Relaxed structures: Fm-3m CaF2(110) on Fm-3m BaO(100)

3 cells of CaF2(110) on 4 of BaO(100), with [001] along [001]; the film is strained by +1.7% and −4.2% in the plane and +1.8% along its normal. The learned potential PET-MAD placed the film on the substrate, for up to three pairs of terminations. DFT then relaxed up to 6 Å on each side of the interface, with the rest of the substrate held and the rest of the film rigid, and the same atoms of each slab alone.

The interface (28 Ba, 30 Ca, 60 F and 28 O atoms), relaxed in r2SCAN+rVV10:
146
Lattice="3.9007 3.9007 0 -7.8013 7.8013 0 0 0 50.4" pbc="T T F"
Ba -0.001 3.9 6.767
Ba 3.9 3.899 6.767
Ba -3.901 7.8 6.767
Ba -0.001 7.8 6.767
O -1.955 5.843 6.906
O 1.946 5.843 6.906
O -5.856 9.743 6.906
O -1.955 9.743 6.906
O -0.007 3.905 9.439
O 3.893 3.905 9.439
O -3.908 7.806 9.439
O -0.007 7.806 9.439
Ba -1.947 1.954 9.497
Ba 1.953 1.954 9.497
Ba -5.848 5.855 9.497
Ba -1.947 5.855 9.497
Ba 0 0 12.277
O -1.95 1.95 12.277
O 1.95 1.95 12.277
Ba -3.901 3.901 12.277
Ba 0 3.901 12.277
O -5.851 5.851 12.277
O -1.95 5.851 12.277
Ba -3.901 7.801 12.277
O 0 0 15.036
Ba -1.95 1.95 15.036
Ba 1.95 1.95 15.036
O -3.901 3.901 15.036
O 0 3.901 15.036
Ba -5.851 5.851 15.036
Ba -1.95 5.851 15.036
O -3.901 7.801 15.036
Ba 0 0 17.794
O -1.95 1.95 17.794
O 1.95 1.95 17.794
Ba -3.901 3.901 17.794
Ba 0 3.901 17.794
O -5.851 5.851 17.794
O -1.95 5.851 17.794
Ba -3.901 7.801 17.794
Ba -1.951 1.952 20.549
O -3.876 7.781 20.503
Ba -1.938 9.736 20.533
O 3.848 3.936 20.56
Ba -1.964 5.865 20.619
O -0.002 7.778 20.609
Ba -5.814 9.711 20.558
O 0.036 3.877 20.731
O -5.992 6.075 22.972
O -1.963 2.111 23.089
Ba 0.063 3.824 23.218
Ba -3.929 7.83 23.163
Ba -7.79 7.8 23.548
Ba -3.815 3.833 23.605
O -2.107 6.027 23.64
O -5.778 9.696 23.614
F -3.024 8.796 25.846
F -4.874 6.943 25.86
F 0.195 1.763 26.03
F 2.148 3.724 26.026
F -2.264 4.207 26.048
F -0.285 6.175 26.042
Ca -2.568 6.489 25.969
Ca -5.33 9.246 25.965
Ca -0.056 3.967 26.435
Ca -5.9 5.918 27.746
F -3.609 5.606 27.904
F -1.689 7.528 27.899
F -6.214 8.209 27.897
F -4.292 10.13 27.892
Ca -0.685 0.698 27.955
Ca -3.319 3.333 27.975
F -1.033 2.982 28.131
F 0.93 4.945 28.131
F 0.282 1.654 29.923
F 2.26 3.631 29.922
F -2.36 4.299 29.926
F -0.386 6.274 29.925
Ca -2.675 6.588 29.89
F -4.954 6.866 29.867
F -2.952 8.867 29.866
Ca -5.231 9.145 29.888
Ca -0.049 3.963 30.011
Ca -0.701 0.714 31.86
F -1.007 3.009 31.86
Ca -3.302 3.314 31.86
F 0.906 4.921 31.86
F -3.608 5.609 31.86
Ca -5.902 5.915 31.86
F -1.694 7.521 31.86
F -6.208 8.21 31.86
F -4.295 10.122 31.86
F 0.256 1.671 33.813
F 2.243 3.659 33.813
Ca -0.051 3.965 33.813
F -2.345 4.271 33.813
F -0.357 6.259 33.813
Ca -2.652 6.565 33.813
F -4.945 6.871 33.813
F -2.958 8.86 33.813
Ca -5.252 9.165 33.813
Ca -0.701 0.714 35.766
F -1.007 3.009 35.766
Ca -3.302 3.314 35.766
F 0.906 4.921 35.766
F -3.608 5.609 35.766
Ca -5.902 5.915 35.766
F -1.694 7.521 35.766
F -6.208 8.21 35.766
F -4.295 10.122 35.766
F 0.256 1.671 37.719
F 2.243 3.659 37.718
Ca -0.051 3.965 37.718
F -2.345 4.271 37.719
F -0.357 6.259 37.718
Ca -2.652 6.565 37.718
F -4.945 6.871 37.719
F -2.958 8.86 37.718
Ca -5.252 9.165 37.718
Ca -0.701 0.714 39.647
Ca -3.302 3.314 39.647
Ca -5.902 5.915 39.647
F -1.005 3.01 39.678
F 0.906 4.921 39.679
F -3.606 5.611 39.678
F -1.694 7.521 39.679
F -6.206 8.211 39.678
F -4.295 10.122 39.679
F 0.262 1.674 41.598
F 2.238 3.651 41.6
F -2.339 4.274 41.598
F -0.362 6.251 41.6
F -4.939 6.875 41.598
F -2.962 8.852 41.6
Ca -0.052 3.962 41.714
Ca -2.652 6.563 41.714
Ca -5.252 9.163 41.714
Ca -0.7 0.712 43.4
Ca -3.301 3.313 43.4
Ca -5.901 5.913 43.4
F -1.063 2.95 43.598
F 0.966 4.977 43.607
F -3.663 5.551 43.598
F -1.634 7.578 43.607
F -6.264 8.151 43.598
F -4.235 10.178 43.607

The strained slab of Fm-3m CaF2(110) alone (30 Ca and 60 F atoms), relaxed in r2SCAN+rVV10:
90
Lattice="3.9007 3.9007 0 -7.8013 7.8013 0 0 0 30.72" pbc="T T F"
F 0.313 1.721 6.566
F 2.194 3.602 6.569
F -2.287 4.321 6.566
F -0.406 6.202 6.569
F -4.888 6.922 6.566
F -3.007 8.803 6.569
Ca -0.047 3.961 6.756
Ca -2.648 6.561 6.756
Ca -5.248 9.162 6.756
Ca -0.698 0.71 8.45
Ca -3.298 3.311 8.45
Ca -5.899 5.911 8.45
F -1.01 2.998 8.559
F 0.916 4.924 8.56
F -3.611 5.598 8.559
F -1.685 7.524 8.56
F -6.211 8.199 8.559
F -4.285 10.125 8.56
F 0.258 1.667 10.474
F 2.247 3.656 10.475
Ca -0.048 3.962 10.511
F -2.343 4.268 10.474
F -0.354 6.257 10.475
Ca -2.649 6.562 10.511
F -4.943 6.868 10.474
F -2.954 8.857 10.475
Ca -5.249 9.163 10.511
Ca -0.699 0.712 12.431
F -1.005 3.007 12.431
Ca -3.3 3.312 12.431
F 0.908 4.919 12.431
F -3.606 5.607 12.431
Ca -5.9 5.913 12.431
F -1.692 7.519 12.431
F -6.206 8.207 12.431
F -4.293 10.12 12.431
F 0.258 1.668 14.384
F 2.246 3.657 14.384
Ca -0.049 3.962 14.384
F -2.342 4.269 14.384
F -0.355 6.257 14.384
Ca -2.65 6.563 14.384
F -4.943 6.869 14.384
F -2.955 8.858 14.384
Ca -5.25 9.163 14.384
Ca -0.699 0.712 16.336
F -1.005 3.007 16.336
Ca -3.3 3.312 16.336
F 0.908 4.919 16.337
F -3.606 5.607 16.336
Ca -5.9 5.913 16.336
F -1.692 7.519 16.337
F -6.206 8.207 16.336
F -4.293 10.12 16.337
F 0.258 1.668 18.289
F 2.246 3.657 18.289
Ca -0.049 3.962 18.289
F -2.342 4.269 18.289
F -0.355 6.257 18.289
Ca -2.65 6.563 18.289
F -4.943 6.869 18.289
F -2.955 8.858 18.289
Ca -5.25 9.163 18.289
Ca -0.699 0.712 20.218
F -1.003 3.008 20.249
Ca -3.3 3.312 20.218
F -3.604 5.608 20.249
Ca -5.9 5.913 20.218
F -6.204 8.209 20.249
F 0.908 4.919 20.25
F -1.692 7.519 20.25
F -4.293 10.12 20.25
F 0.264 1.672 22.169
F 2.241 3.649 22.171
F -2.337 4.272 22.169
F -0.36 6.249 22.171
F -4.937 6.872 22.169
F -2.96 8.85 22.171
Ca -0.049 3.96 22.285
Ca -2.65 6.561 22.285
Ca -5.25 9.161 22.285
Ca -0.698 0.71 23.97
Ca -3.298 3.31 23.97
Ca -5.899 5.911 23.97
F -1.061 2.948 24.168
F 0.968 4.975 24.178
F -3.661 5.549 24.168
F -1.632 7.576 24.178
F -6.262 8.149 24.168
F -4.233 10.176 24.178
